Relaxed surfaces of AlSiGeZr3Se3 (Pmn21)

Miller indices refer to the conventional cell with roughly a = 3.7 Å, b = 8.5 Å, c = 11.1 Å. A slab's termination, or an adsorbate's site, needn't be the most stable one. Unless it was free, the lattice is the bulk crystal's, which may come from another functional.

A (010) slab (4 Al, 4 Ge, 12 Se, 4 Si and 12 Zr atoms), relaxed in r2SCAN:
36
Lattice="3.6742 0 0 0 11.0577 0 0 0 29.9161" pbc="T T F"
Se 0 4.61 7.429
Se 0 0.93 7.452
Se 0 8.293 7.488
Zr 1.837 2.779 8.467
Zr 1.837 6.426 8.498
Zr 1.837 10.157 8.514
Ge 1.837 0.91 10.73
Al 0 2.791 10.714
Si 1.837 4.598 10.716
Ge 0 6.439 10.722
Al 1.837 8.321 10.735
Si 0 10.13 10.735
Zr 0 4.63 12.946
Zr 0 0.895 12.964
Zr 0 8.308 12.988
Se 1.837 2.766 13.895
Se 1.837 6.464 13.927
Se 1.837 10.132 13.946
Se 0 0.935 15.989
Se 0 4.603 15.97
Se 0 8.295 16.021
Zr 1.837 2.779 16.928
Zr 1.837 6.423 16.952
Zr 1.837 10.159 16.97
Ge 1.837 0.91 19.194
Al 0 2.792 19.181
Si 1.837 4.601 19.181
Ge 0 6.439 19.186
Al 1.837 8.32 19.202
Si 0 10.127 19.201
Zr 0 0.897 21.418
Zr 0 4.628 21.402
Zr 0 8.308 21.449
Se 1.837 2.765 22.428
Se 1.837 6.459 22.464
Se 1.837 10.138 22.487

A (113) slab (10 Al, 10 Ge, 30 Se, 10 Si and 30 Zr atoms), relaxed in r2SCAN with the first 24 atoms held:
90
Lattice="9.2384 0 0 4.3839 14.9852 0 0 0 26.1598" pbc="T T F"
Zr 4.97 3.304 11.163
Zr 6.466 8.283 11.169
Zr 7.912 13.318 11.197
Zr 9.834 4.622 12.513
Zr 11.315 9.582 12.492
Zr 12.741 14.581 12.475
Se 0.719 1.855 12.768
Se 2.224 6.841 12.785
Se 3.667 11.828 12.767
Al 6.311 1.55 13.061
Ge 7.052 4.073 13.089
Si 7.784 6.569 13.089
Al 8.512 9.04 13.064
Ge 9.233 11.568 13.086
Si 9.963 14.065 13.085
Se 3.379 3.778 13.376
Se 4.866 8.775 13.393
Se 6.284 13.787 13.383
Zr 3.508 1.029 13.651
Zr 5.005 6.008 13.657
Zr 6.451 11.043 13.685
Zr 8.373 2.347 15
Zr 9.854 7.306 14.98
Zr 11.28 12.306 14.963
Se 2.168 1.401 7.555
Se 3.551 6.419 7.562
Se 5.098 11.406 7.565
Zr 2.103 4.103 7.838
Zr 3.546 9.156 7.819
Zr 5.101 14.117 7.846
Ge 7.788 1.098 8.06
Si 8.587 3.604 8.059
Al 9.145 6.084 8.131
Ge 9.973 8.671 8.107
Si 10.796 11.043 8.083
Al 11.389 13.555 8.085
Se 4.864 3.335 8.276
Se 6.34 8.311 8.27
Se 7.854 13.316 8.295
Zr 6.335 5.599 8.74
Zr 7.894 10.56 8.733
Zr 4.934 0.636 8.777
Zr 0.618 1.852 9.992
Zr 2.069 6.881 10.016
Zr 3.595 11.841 10.01
Se 2.238 4.11 10.392
Se 3.727 9.089 10.383
Se 5.184 14.089 10.389
Si 7.057 1.339 10.542
Al 7.792 3.826 10.482
Al 10.004 11.311 10.511
Ge 8.486 6.356 10.62
Si 9.255 8.845 10.568
Ge 10.693 13.856 10.591
Se 3.367 1.077 10.889
Se 4.828 6.054 10.886
Se 6.335 11.046 10.885
Se 10.01 4.566 15.273
Se 11.443 9.552 15.26
Se 12.87 14.567 15.278
Ge 5.581 1.797 15.593
Si 6.355 4.293 15.561
Al 7.024 6.765 15.65
Ge 7.757 9.304 15.613
Si 8.51 11.778 15.574
Al 9.202 14.265 15.631
Se 1.871 1.524 15.775
Se 3.351 6.517 15.768
Se 4.768 11.526 15.765
Zr 3.53 3.748 16.145
Zr 6.38 13.746 16.14
Zr 4.945 8.783 16.17
Zr 6.94 0.063 17.444
Zr 8.477 5.014 17.403
Zr 9.882 10.01 17.373
Se 8.491 2.31 17.896
Se 9.945 7.294 17.866
Se 11.359 12.296 17.866
Si 4.829 1.965 17.996
Al 5.669 4.472 18.011
Al 7.803 11.999 18.03
Si 7.008 9.556 18.053
Ge 6.251 7.032 18.155
Ge 8.46 14.565 18.167
Zr 2.055 1.482 18.338
Zr 3.452 6.519 18.32
Zr 4.884 11.477 18.311
Se 2.031 4.207 18.596
Se 3.405 9.221 18.604
Se 4.888 14.199 18.587

A (103) slab (8 Al, 8 Ge, 24 Se, 8 Si and 24 Zr atoms), relaxed in r2SCAN with the first 36 atoms held:
72
Lattice="8.4763 0 0 0 15.6132 0 0 0 24.1454" pbc="T T F"
Si 8.469 0.684 10.128
Al 8.471 3.26 10.102
Ge 0.006 5.889 10.129
Si 0.007 8.49 10.128
Al 0.005 11.067 10.102
Ge 8.471 13.695 10.129
Se 3.172 1.982 11.422
Zr 6.213 1.973 11.413
Zr 2.242 4.603 11.441
Se 5.276 4.575 11.413
Se 3.22 7.19 11.425
Zr 6.251 7.171 11.407
Zr 2.263 9.779 11.413
Se 5.304 9.788 11.422
Se 3.201 12.382 11.413
Zr 6.235 12.41 11.441
Zr 2.225 14.978 11.407
Se 5.256 14.996 11.425
Al 8.471 0.666 12.704
Ge 0.006 3.295 12.731
Si 0.007 5.896 12.73
Al 0.005 8.473 12.704
Ge 8.471 11.101 12.731
Si 8.469 13.703 12.73
Zr 2.242 2.009 14.043
Se 5.276 1.981 14.015
Se 3.22 4.596 14.028
Zr 6.251 4.577 14.009
Zr 2.263 7.185 14.015
Se 5.304 7.195 14.024
Se 3.201 9.788 14.015
Zr 6.235 9.816 14.043
Zr 2.225 12.384 14.009
Se 5.256 12.402 14.028
Se 3.172 15.001 14.024
Zr 6.213 14.992 14.015
Ge 8.456 0.647 7.633
Si 8.044 3.04 7.574
Ge 0.02 8.454 7.633
Si 0.433 10.846 7.574
Al 0.865 4.971 7.861
Al 7.611 12.778 7.861
Se 5.336 7.124 8.641
Se 3.14 14.931 8.641
Se 5.149 1.982 8.71
Se 3.196 4.584 8.696
Se 3.327 9.788 8.71
Se 5.28 12.39 8.696
Zr 2.183 1.922 8.857
Zr 6.163 4.517 8.931
Zr 2.316 7.258 8.93
Zr 6.293 9.729 8.857
Zr 2.314 12.324 8.931
Zr 6.16 15.064 8.93
Si 0.025 3.32 15.392
Al 0 5.884 15.379
Si 8.451 11.127 15.392
Al 0 13.69 15.379
Ge 0.023 0.697 15.483
Ge 8.453 8.504 15.483
Zr 6.204 2.011 16.383
Zr 2.368 4.565 16.412
Zr 6.088 7.224 16.42
Zr 2.273 9.818 16.383
Zr 6.109 12.372 16.412
Zr 2.389 15.031 16.42
Se 3.14 1.995 16.849
Se 5.431 4.607 16.838
Se 3.058 7.191 16.846
Se 5.336 9.802 16.849
Se 3.045 12.414 16.838
Se 5.419 14.997 16.846

A (103) slab (8 Al, 8 Ge, 24 Se, 8 Si and 24 Zr atoms), relaxed in r2SCAN with the first 30 atoms held:
72
Lattice="8.4763 0 0 0 15.6132 0 0 0 25.4088" pbc="T T F"
Zr 2.225 1.959 11.407
Se 5.256 1.977 11.425
Se 3.172 4.576 11.422
Zr 6.213 4.567 11.413
Zr 2.242 7.197 11.441
Se 5.276 7.169 11.413
Se 3.22 9.784 11.425
Zr 6.251 9.765 11.407
Zr 2.263 12.373 11.413
Se 5.304 12.382 11.422
Se 3.201 14.976 11.413
Zr 6.235 15.004 11.441
Si 8.469 0.684 12.73
Al 8.471 3.26 12.704
Ge 0.006 5.889 12.731
Si 0.007 8.49 12.73
Al 0.005 11.067 12.704
Ge 8.471 13.695 12.731
Se 3.172 1.982 14.024
Zr 6.213 1.973 14.015
Zr 2.242 4.603 14.043
Se 5.276 4.575 14.015
Se 3.22 7.19 14.028
Zr 6.251 7.171 14.009
Zr 2.263 9.779 14.015
Se 5.304 9.788 14.024
Se 3.201 12.382 14.015
Zr 6.235 12.41 14.043
Zr 2.225 14.978 14.009
Se 5.256 14.996 14.028
Ge 0.083 3.233 7.555
Si 0.429 13.434 7.557
Ge 0.009 11.019 7.679
Si 7.56 5.41 7.765
Al 7.661 15.4 7.843
Se 3.018 7.167 8.607
Se 5.29 9.77 8.627
Se 3.177 1.938 8.673
Se 5.247 4.605 8.7
Se 3.318 12.377 8.728
Se 5.31 15.002 8.686
Zr 6.235 2.044 8.927
Zr 2.199 4.502 8.912
Zr 6.036 7.234 8.948
Zr 6.289 12.353 8.876
Zr 2.318 14.92 8.935
Zr 2.277 9.82 8.953
Si 0 3.298 10.099
Al 8.468 5.899 10.108
Ge 8.461 8.498 10.095
Si 0.021 11.081 10.144
Al 0.038 13.665 10.07
Ge 0.018 0.693 10.164
Al 8.46 0.778 15.249
Si 8.451 13.625 15.229
Ge 0.029 3.335 15.445
Si 0.017 5.918 15.442
Al 8.472 8.472 15.385
Ge 8.468 11.068 15.485
Zr 2.347 1.99 16.432
Zr 6.203 4.609 16.388
Zr 2.355 7.141 16.413
Zr 6.089 9.815 16.417
Zr 2.266 12.395 16.411
Zr 6.257 14.971 16.447
Se 5.403 1.956 16.814
Se 5.429 7.196 16.84
Se 5.336 12.412 16.823
Se 3.126 4.57 16.853
Se 3.055 9.776 16.86
Se 3.132 14.997 16.857
Al 0.633 14.916 17.273

A (112) slab (8 Al, 8 Ge, 24 Se, 8 Si and 24 Zr atoms), relaxed in r2SCAN with the first 30 atoms held:
72
Lattice="9.2384 0 0 2.9226 12.9511 0 0 0 26.7408" pbc="T T F"
Al 8.512 10.899 11.205
Zr 3.528 0.033 11.429
Se 2.224 8.687 11.354
Zr 9.834 6.457 11.513
Se 4.866 10.702 11.579
Si 7.784 8.479 11.704
Ge 7.052 6.029 12.184
Se 9.957 3.791 12.294
Zr 8.358 1.517 12.441
Zr 5.005 8.037 12.369
Se 3.379 5.795 12.522
Al 6.311 3.548 12.641
Si 5.579 1.129 13.139
Zr 3.508 3.15 13.32
Se 11.444 11.823 13.257
Zr 9.854 9.566 13.418
Se 1.9 0.912 13.484
Ge 7.772 11.63 13.619
Al 7.051 9.144 14.083
Se 10.001 6.932 14.232
Zr 4.99 11.229 14.308
Zr 8.373 4.702 14.391
Se 3.405 8.947 14.457
Si 6.322 6.724 14.582
Ge 5.59 4.274 15.062
Se 8.496 2.036 15.173
Zr 3.544 6.282 15.247
Zr 9.819 12.714 15.32
Se 1.918 4.04 15.4
Al 4.85 1.793 15.519
Se 2.275 2.362 7.398
Ge 7.683 2.09 7.811
Zr 0.792 0.243 7.967
Se 3.649 10.445 8.231
Al 9.956 12.62 8.395
Zr 4.877 1.702 8.649
Se 6.399 12.364 8.616
Zr 2.073 8.274 8.851
Si 9.314 10.196 8.85
Se 2.1 5.584 9.205
Ge 8.51 7.857 9.301
Zr 9.851 3.24 9.534
Se 4.881 7.523 9.511
Zr 6.437 9.792 9.571
Al 7.721 5.357 9.737
Si 6.997 2.922 10.108
Se 0.784 0.651 10.48
Zr 4.907 4.98 10.496
Se 3.354 2.71 10.6
Zr 11.36 11.298 10.556
Ge 6.294 0.437 10.769
Si 7.063 12.324 15.982
Se 9.986 10.022 16.146
Zr 2.008 1.421 16.182
Zr 8.449 7.727 16.236
Se 3.324 12.087 16.268
Ge 6.34 9.815 16.645
Al 5.648 7.305 17.01
Zr 6.936 2.943 17.198
Se 8.497 5.204 17.248
Zr 3.491 9.505 17.232
Si 4.835 4.882 17.403
Se 2.031 7.154 17.548
Zr 2.07 4.477 17.898
Ge 4.1 2.564 17.983
Se 6.972 0.373 18.136
Zr 8.462 11.057 18.09
Al 3.403 0.091 18.306
Se 9.741 2.282 18.517
Zr 3.363 12.474 18.792
Si 5.652 10.721 18.902
Se 11.077 10.376 19.346

A (112) slab (8 Al, 8 Ge, 24 Se, 8 Si and 24 Zr atoms), relaxed in r2SCAN with the first 28 atoms held:
72
Lattice="9.2384 0 0 2.9226 12.9511 0 0 0 26.3781" pbc="T T F"
Zr 4.99 1.788 11.067
Zr 2.057 8.212 11.15
Se 6.328 12.457 11.216
Si 9.245 10.234 11.341
Ge 8.513 7.784 11.821
Se 2.18 5.546 11.932
Zr 6.466 9.792 12.006
Zr 9.819 3.272 12.079
Se 4.84 7.55 12.159
Al 7.772 5.303 12.278
Si 7.04 2.884 12.776
Se 0.745 0.627 12.894
Zr 4.97 4.905 12.957
Se 3.362 2.667 13.122
Zr 11.315 11.321 13.055
Ge 6.311 0.433 13.257
Al 8.512 10.899 13.721
Zr 3.528 0.033 13.945
Se 2.224 8.687 13.869
Zr 9.834 6.457 14.028
Se 4.866 10.702 14.095
Si 7.784 8.479 14.22
Ge 7.052 6.029 14.7
Se 9.957 3.791 14.81
Zr 5.005 8.037 14.885
Zr 8.358 1.517 14.957
Se 3.379 5.795 15.038
Al 6.311 3.548 15.156
Al 7.543 1.03 7.802
Ge 8.587 5.375 7.754
Se 5.111 12.12 8.036
Se 5.044 1.278 8.246
Zr 6.612 3.549 8.422
Si 10.896 11.757 8.545
Zr 3.68 9.969 8.595
Se 3.54 7.259 8.811
Ge 9.95 9.599 8.967
Se 6.397 9.239 9.176
Zr 7.884 11.59 9.192
Zr 1.923 5.091 9.363
Al 9.184 7.199 9.355
Se 2.089 2.443 9.831
Se 4.801 4.44 10.125
Si 8.508 4.64 10.055
Zr 6.417 6.676 10.129
Zr 0.693 0.115 10.177
Ge 7.825 2.16 10.402
Al 10.009 12.632 10.822
Se 3.749 10.431 11.106
Si 5.597 1.124 15.628
Zr 3.484 3.167 15.827
Se 11.444 11.792 15.757
Se 1.83 0.923 15.89
Zr 9.875 9.54 15.983
Ge 7.757 11.667 16.159
Al 7.003 9.201 16.577
Zr 8.38 4.619 16.836
Se 10.032 6.869 16.881
Zr 4.932 11.301 16.863
Se 3.53 8.883 17.149
Si 6.322 6.706 17.176
Ge 5.615 4.287 17.619
Zr 3.634 6.212 17.558
Zr 9.898 12.665 17.743
Se 8.437 2.064 17.787
Al 4.911 1.846 17.96
Se 2.033 4.038 18.208
Zr 1.932 1.285 18.427
Si 7.036 12.51 18.445
Zr 8.362 7.935 18.525
Se 9.624 10.104 18.752
Se 3.374 12.135 18.991

A (013) slab (8 Al, 8 Ge, 24 Se, 8 Si and 24 Zr atoms), relaxed in r2SCAN with the first 30 atoms held:
72
Lattice="3.6742 0 0 0 27.7292 0 0 0 27.681" pbc="T T F"
Ge 1.837 3.733 11.318
Si 1.837 12.964 11.312
Al 1.837 22.233 11.283
Zr 1.837 0.965 12.089
Zr 1.837 10.169 12.081
Zr 1.837 19.416 12.127
Zr 0 5.776 12.224
Zr 0 15.024 12.173
Zr 0 24.299 12.196
Si 0 2.999 13.007
Al 0 12.246 12.969
Ge 0 21.473 13.003
Se 0 8.575 13.398
Se 0 17.793 13.406
Se 0 27.082 13.421
Se 1.837 5.947 14.284
Se 1.837 15.149 14.261
Se 1.837 24.423 14.26
Al 1.837 2.277 14.664
Ge 1.837 11.506 14.698
Si 1.837 20.738 14.692
Zr 1.837 8.738 15.469
Zr 1.837 17.942 15.461
Zr 1.837 27.19 15.507
Zr 0 4.343 15.576
Zr 0 13.55 15.604
Zr 0 22.797 15.554
Al 0 20.019 16.35
Ge 0 1.517 16.384
Si 0 10.772 16.388
Se 1.837 8.978 7.431
Se 1.837 18.32 7.411
Se 1.837 27.401 7.444
Al 1.837 14.392 7.855
Ge 1.837 23.541 7.937
Si 1.837 5.101 7.953
Zr 0 7.35 8.69
Zr 0 16.731 8.705
Zr 1.837 2.326 8.788
Zr 1.837 11.525 8.847
Zr 1.837 20.843 8.793
Zr 0 25.839 8.764
Al 0 4.464 9.503
Ge 0 13.621 9.531
Si 0 22.959 9.57
Se 0 0.781 10.041
Se 0 9.978 10.063
Se 0 19.297 10.067
Se 1.837 7.361 10.824
Se 1.837 16.654 10.807
Se 1.837 25.902 10.857
Se 0 16.348 16.827
Se 0 7.137 16.857
Se 0 25.57 16.861
Se 1.837 4.503 17.604
Se 1.837 13.746 17.645
Se 1.837 22.936 17.613
Al 1.837 10.048 18.122
Ge 1.837 19.272 18.121
Si 1.837 0.87 18.178
Zr 0 2.945 18.834
Zr 0 12.185 18.863
Zr 1.837 16.413 18.938
Zr 0 21.409 18.902
Zr 1.837 7.114 18.977
Zr 1.837 25.526 18.957
Si 0 18.713 19.72
Al 0 0.104 19.775
Ge 0 9.422 19.797
Se 0 5.507 20.243
Se 0 14.849 20.24
Se 0 23.926 20.259

A (110) slab (8 Al, 8 Ge, 24 Se, 8 Si and 24 Zr atoms), relaxed in r2SCAN:
72
Lattice="9.2384 0 0 0 11.0577 0 0 0 27.6468" pbc="T T F"
Se 2.341 0.909 7.434
Se 2.322 4.6 7.428
Se 2.294 8.282 7.414
Ge 7.63 4.859 7.818
Si 7.688 0.767 7.897
Al 7.62 8.231 7.958
Zr 0.808 2.737 8.731
Zr 0.706 6.435 8.718
Zr 0.712 10.147 8.711
Zr 4.955 0.911 8.818
Zr 4.909 4.635 8.806
Zr 4.807 8.266 8.811
Al 7.117 2.766 9.391
Si 6.937 6.405 9.608
Ge 6.991 10.188 9.592
Se 3.394 2.761 10.067
Se 3.32 6.439 10.071
Se 3.354 10.135 10.061
Se 0.768 0.916 10.829
Se 0.741 4.594 10.817
Se 0.716 8.29 10.811
Si 6.32 0.968 11.272
Ge 6.305 4.585 11.284
Al 6.315 8.265 11.284
Zr 3.535 0.897 12.121
Zr 3.519 4.634 12.118
Zr 3.505 8.279 12.096
Zr 8.391 2.752 12.157
Zr 8.358 6.427 12.172
Zr 8.377 10.157 12.169
Al 5.577 2.734 13.003
Si 5.59 6.442 12.975
Ge 5.602 10.166 12.974
Se 1.932 2.763 13.415
Se 1.89 6.458 13.409
Se 1.91 10.116 13.413
Se 8.55 0.929 14.238
Se 8.53 4.587 14.234
Se 8.507 8.292 14.232
Al 4.863 8.263 14.644
Si 4.85 0.913 14.672
Ge 4.838 4.637 14.673
Zr 2.081 0.898 15.475
Zr 2.063 4.629 15.477
Zr 6.904 6.426 15.526
Zr 2.049 8.281 15.49
Zr 6.921 10.163 15.529
Zr 6.935 2.75 15.551
Al 4.125 2.736 16.362
Si 4.119 6.497 16.374
Ge 4.134 10.114 16.363
Se 0.485 2.761 16.835
Se 0.434 6.445 16.818
Se 0.46 10.123 16.83
Se 7.12 0.91 17.576
Se 7.086 4.606 17.586
Se 7.045 8.29 17.58
Si 3.503 0.876 18.039
Ge 3.449 4.659 18.054
Al 3.323 8.295 18.256
Zr 5.633 2.737 18.836
Zr 5.485 6.44 18.828
Zr 5.531 10.164 18.841
Zr 0.496 0.906 18.929
Zr 0.49 4.618 18.936
Zr 0.393 8.266 18.916
Al 2.819 2.702 19.688
Si 2.751 6.295 19.749
Ge 2.809 10.387 19.829
Se 8.146 2.753 20.233
Se 8.099 6.438 20.212
Se 8.118 10.129 20.218

A (001) slab (2 Al, 2 Ge, 6 Se, 2 Si and 6 Zr atoms), relaxed in r2SCAN with the first 6 atoms held:
18
Lattice="3.6742 0 0 0 8.4763 0 0 0 24.2276" pbc="T T F"
Se 1.837 3.172 11.199
Zr 1.837 6.213 11.186
Al 0 8.471 11.172
Se 0 5.276 13.029
Ge 1.837 0.006 13.053
Zr 0 2.242 13.069
Se 1.837 3.328 7.374
Ge 0 8.291 7.538
Zr 1.837 6.133 7.782
Zr 0 2.303 9.166
Si 1.837 8.457 9.275
Se 0 5.19 9.463
Se 1.837 3.306 14.778
Zr 1.837 6.219 14.969
Si 0 8.473 15.002
Zr 0 2.521 16.486
Al 1.837 0.293 16.779
Se 0 5.321 16.864

A (111) slab (8 Al, 8 Ge, 24 Se, 8 Si and 24 Zr atoms), relaxed in r2SCAN with the first 30 atoms held:
72
Lattice="9.2384 0 0 1.4613 11.5602 0 0 0 28.6733" pbc="T T F"
Se 0.745 2.548 11.787
Zr 5.005 10.221 11.87
Ge 6.311 2.451 12.186
Ge 7.052 8.23 12.191
Zr 8.393 0.402 12.505
Se 3.379 8.087 12.576
Se 9.957 6.089 12.855
Zr 3.528 2.234 12.953
Al 5.59 0.16 13.255
Al 6.311 5.941 13.251
Zr 8.358 3.924 13.563
Se 1.944 0.062 13.666
Se 10.001 9.614 13.949
Zr 3.508 5.724 14.008
Si 5.579 3.721 14.335
Si 6.322 9.5 14.341
Se 1.9 3.598 14.724
Zr 8.373 7.494 14.658
Se 8.522 1.565 15.012
Zr 3.544 9.237 15.095
Ge 4.849 1.468 15.411
Ge 5.59 7.247 15.415
Zr 8.393 10.979 15.73
Se 1.918 7.104 15.801
Se 8.496 5.106 16.079
Zr 2.067 1.251 16.178
Al 4.85 4.958 16.475
Al 5.59 10.737 16.479
Zr 6.896 2.941 16.788
Se 1.944 10.639 16.89
Se 3.784 11.531 7.439
Si 9.226 11.276 7.898
Zr 2.177 9.651 8.433
Se 2.297 3.547 8.493
Zr 6.43 11.107 8.757
Ge 7.665 3.59 8.943
Ge 8.525 9.254 9.063
Zr 0.783 1.421 9.249
Se 4.915 8.948 9.284
Se 2.165 7.078 9.421
Zr 4.922 3.189 9.811
Al 7.11 1.195 9.865
Al 7.736 6.937 9.99
Zr 0.639 4.874 10.309
Se 3.421 1.023 10.45
Zr 4.918 6.76 10.843
Se 2.275 10.638 10.803
Si 6.999 4.705 11.041
Si 7.811 10.495 11.117
Zr 9.886 8.43 11.418
Se 3.345 4.61 11.5
Zr 1.995 4.786 17.221
Se 8.558 8.579 17.172
Si 4.132 2.738 17.528
Si 4.915 8.464 17.619
Zr 6.926 6.441 17.84
Se 0.403 2.553 17.87
Se 7.078 0.601 18.214
Zr 2.025 8.279 18.347
Ge 3.418 0.54 18.738
Ge 4.099 6.328 18.693
Zr 7.08 10.016 18.873
Se 9.697 6.105 19.239
Se 6.974 4.199 19.377
Zr 0.493 0.226 19.453
Al 3.418 4.01 19.599
Al 4.271 9.772 19.674
Zr 5.505 2.012 19.896
Zr 9.666 3.554 20.218
Se 9.655 9.642 20.185
Si 2.747 1.899 20.752
Se 8.144 1.646 21.263
